Relaxed crystal structures

NiSeS (Pca21), relaxed in r2SCAN+rVV10:
{"group": "Pca2_1", "cell": {"a": 5.505, "b": 5.417, "c": 6.969}, "sites": [["Ni", "4a", 0.0043, 0.242, 0.5], ["S", "4a", 0.1348, 0.8728, 0.425], ["Se", "4a", 0.8838, 0.6327, 0.6019]]}

PtSeS (Pca21), relaxed in r2SCAN+rVV10:
{"group": "Pca2_1", "cell": {"a": 5.691, "b": 5.566, "c": 8.114}, "sites": [["Pt", "4a", 0.9505, 0.2421, 0.5], ["S", "4a", 0.0744, 0.8627, 0.4208], ["Se", "4a", 0.8396, 0.6427, 0.5913]]}

PdSeS (P21/c), relaxed in r2SCAN+rVV10:
{"group": "P2_1/c", "cell": {"a": 5.702, "b": 7.759, "c": 5.605, "beta": 90.51}, "sites": [["Pd", "2a", 0, 0, 0], ["Pd", "2d", 0.5, 0, 0.5], ["S", "4e", 0.8868, 0.4261, 0.1076], ["Se", "4e", 0.6132, 0.6023, 0.6068]]}
